Relaxed structures: In0.3125Al0.5Ga0.1875N/In0.1875Al0.8125N on ZnO(0001)

Each layer is strained to the substrate's lattice, and an alloy is one quasirandom cell.

Bulk In0.3125Al0.5Ga0.1875N, strained in its (0001) plane (8 Al, 3 Ga, 5 In and 16 N atoms), relaxed in r2SCAN+rVV10:
32
Lattice="6.456 0 0 -3.228 5.5911 0 0 0 10.602" pbc="T T T"
N 0.019 3.711 0.735
N 1.615 0.943 0.903
N 4.854 0.938 0.85
N 3.23 3.718 0.923
Al 3.241 1.839 1.433
Al 0.003 1.873 1.419
Al -1.575 4.66 1.393
Al 1.593 4.667 1.385
N 1.48 4.703 3.245
N 3.213 1.735 3.288
N 0.029 1.889 3.323
N -1.475 4.727 3.289
Al 1.628 0.94 3.91
Al 0.019 3.735 3.917
In 3.219 3.737 3.944
Ga 4.838 0.92 3.965
N 1.647 1.051 5.806
N 0.131 3.706 5.796
N 4.814 0.905 5.953
N 3.107 3.672 6.062
Ga 0.021 1.892 6.499
Al 3.209 1.858 6.524
Al 1.585 4.64 6.564
In -1.572 4.672 6.603
N 3.206 1.839 8.378
N -0.004 1.986 8.463
N 1.489 4.599 8.459
N -1.533 4.6 8.715
In 4.836 0.933 9.278
Ga 0.014 3.711 9.312
In 3.173 3.691 9.338
In 1.595 0.969 9.359

A superlattice of the two layers (32 Al, 4 Ga, 12 In and 48 N atoms), relaxed in r2SCAN:
96
Lattice="6.456 0 0 -3.228 5.5911 0 0 0 31.1578" pbc="T T T"
N 0.001 3.748 0.73
N 1.612 0.914 0.765
N 4.854 0.918 0.758
N 3.237 3.738 0.983
Al 0.003 1.867 1.322
Al 3.235 1.82 1.351
Al -1.574 4.68 1.402
Al 1.585 4.682 1.373
N 3.204 1.72 3.222
N 1.475 4.709 3.229
N 0.032 1.887 3.254
N -1.476 4.737 3.286
Al 1.623 0.946 3.87
Ga 4.838 0.927 3.911
Al 0.017 3.73 3.872
In 3.215 3.722 3.879
N 1.644 1.058 5.77
N 0.128 3.698 5.759
N 4.811 0.908 5.909
N 3.104 3.669 6.015
Ga 0.016 1.889 6.457
Al 3.209 1.858 6.478
Al 1.584 4.64 6.507
In -1.576 4.672 6.543
N 3.208 1.832 8.34
N -0.007 1.977 8.429
N 1.488 4.6 8.413
N -1.533 4.599 8.668
In 4.834 0.928 9.246
In 1.596 0.966 9.316
Ga 0.013 3.707 9.255
In 3.172 3.689 9.278
N 0.019 3.7 11.287
N 4.851 0.928 11.439
N 1.614 0.934 11.474
N 3.226 3.707 11.475
Al -1.579 4.641 11.927
Al 1.592 4.643 11.941
Al 3.233 1.841 12.002
Al 0.006 1.875 11.983
N -1.476 4.698 13.812
N 1.483 4.663 13.809
N 3.201 1.746 13.876
N 0.039 1.896 13.902
Al 1.623 0.89 14.442
Ga 4.844 0.896 14.46
Al 0 3.748 14.503
In 3.236 3.752 14.549
N 1.597 0.753 16.319
N 4.861 0.76 16.389
N 0.002 3.854 16.432
N 3.229 3.861 16.717
Al -1.572 4.679 17.138
In 3.217 1.787 17.16
In 0.012 1.85 17.159
Al 1.574 4.67 17.153
N -1.462 4.764 19.059
N 1.467 4.758 19.068
N 3.228 1.716 19.297
N 0.003 1.867 19.338
In 3.233 3.777 19.732
Al 1.628 0.916 19.841
Al 4.831 0.915 19.836
Al 0.001 3.77 19.778
N 1.614 0.918 21.745
N 4.844 0.919 21.742
N 0 3.748 21.693
N 3.23 3.736 21.876
Al 0.001 1.875 22.283
Al 3.23 1.86 22.328
Al -1.603 4.658 22.334
Al 1.606 4.659 22.331
N 0.001 1.886 24.193
N 3.23 1.874 24.23
N -1.602 4.656 24.207
N 1.605 4.656 24.205
Al 1.611 0.922 24.744
Al 4.849 0.921 24.745
Al 0.002 3.752 24.788
Al 3.229 3.759 24.783
N 1.603 0.795 26.597
N 4.857 0.795 26.599
N 0.003 3.871 26.683
N 3.23 3.886 26.715
Al -1.592 4.688 27.317
Al 1.597 4.688 27.319
In 0.002 1.873 27.393
In 3.23 1.857 27.354
N -1.481 4.753 29.248
N 1.489 4.752 29.252
N 3.231 1.73 29.494
N 0.005 1.873 29.549
Al 1.626 0.915 30.022
Al 4.838 0.917 30.018
Al 0.002 3.775 29.967
In 3.235 3.781 29.99

A superlattice of the two layers (32 Al, 5 Ga, 11 In and 48 N atoms), relaxed in r2SCAN:
96
Lattice="6.456 0 0 -3.228 5.5911 0 0 0 31.1578" pbc="T T T"
N 3.206 1.721 0.622
N 1.477 4.709 0.628
N 0.033 1.886 0.653
N -1.475 4.737 0.684
Al 1.626 0.945 1.274
Ga 4.839 0.927 1.316
Al 0.019 3.731 1.275
In 3.217 3.722 1.287
N 1.647 1.058 3.181
N 0.13 3.699 3.167
N 4.813 0.908 3.323
N 3.107 3.67 3.426
Ga 0.019 1.891 3.873
Al 3.21 1.861 3.896
Al 1.586 4.638 3.923
In -1.573 4.672 3.961
N 3.207 1.838 5.762
N 1.491 4.596 5.835
N -0.002 1.981 5.852
N -1.531 4.598 6.089
In 4.836 0.928 6.659
In 1.599 0.964 6.742
Ga 0.015 3.71 6.688
In 3.176 3.693 6.714
N 0.018 3.707 8.737
N 4.852 0.93 8.849
N 1.615 0.934 8.902
N 3.229 3.713 8.922
Al 3.24 1.835 9.423
Al 0.001 1.868 9.406
Al -1.578 4.652 9.392
Al 1.594 4.659 9.383
N 3.212 1.729 11.286
N 0.028 1.882 11.318
N -1.48 4.716 11.307
N 1.483 4.692 11.258
Al 1.625 0.939 11.899
Al 0.02 3.719 11.921
Ga 4.84 0.919 11.955
In 3.214 3.719 11.965
N 1.645 1.064 13.801
N 0.138 3.682 13.815
N 4.814 0.907 13.949
N 3.101 3.651 14.119
Ga 0.019 1.867 14.544
Al 3.21 1.821 14.557
In -1.563 4.686 14.56
Al 1.575 4.659 14.565
N 3.207 1.682 16.454
N 1.449 4.731 16.461
N -0.003 1.859 16.566
N -1.494 4.73 16.684
Al 4.812 0.916 17.123
In 3.181 3.696 17.117
Al 1.62 0.934 17.186
Al 0.004 3.73 17.179
N 4.836 0.933 19.059
N 1.619 0.953 19.098
N 0.017 3.723 19.083
N 3.222 3.724 19.254
Al -0.002 1.872 19.663
Al 3.231 1.863 19.714
Al -1.6 4.663 19.666
Al 1.606 4.663 19.692
N -0.003 1.879 21.57
N 3.233 1.87 21.61
N -1.602 4.661 21.555
N 1.606 4.666 21.57
Al 1.61 0.918 22.117
Al 4.849 0.92 22.131
Al 0 3.756 22.148
Al 3.232 3.764 22.144
N 1.604 0.794 23.972
N 4.858 0.795 23.983
N 0.003 3.872 24.05
N 3.231 3.887 24.083
In 3.229 1.859 24.729
Al -1.591 4.688 24.691
Al 1.598 4.686 24.693
In 0.005 1.875 24.769
N 1.49 4.748 26.632
N -1.48 4.75 26.627
N 3.232 1.729 26.873
N 0.006 1.871 26.929
Al 0.003 3.773 27.35
Al 1.628 0.912 27.405
Al 4.838 0.915 27.401
In 3.236 3.779 27.377
N 1.614 0.913 29.311
N 4.855 0.917 29.305
N 0.002 3.747 29.277
N 3.239 3.736 29.53
Al 3.237 1.82 29.904
Al 0.005 1.865 29.873
Al 1.587 4.681 29.926
Al -1.573 4.679 29.953
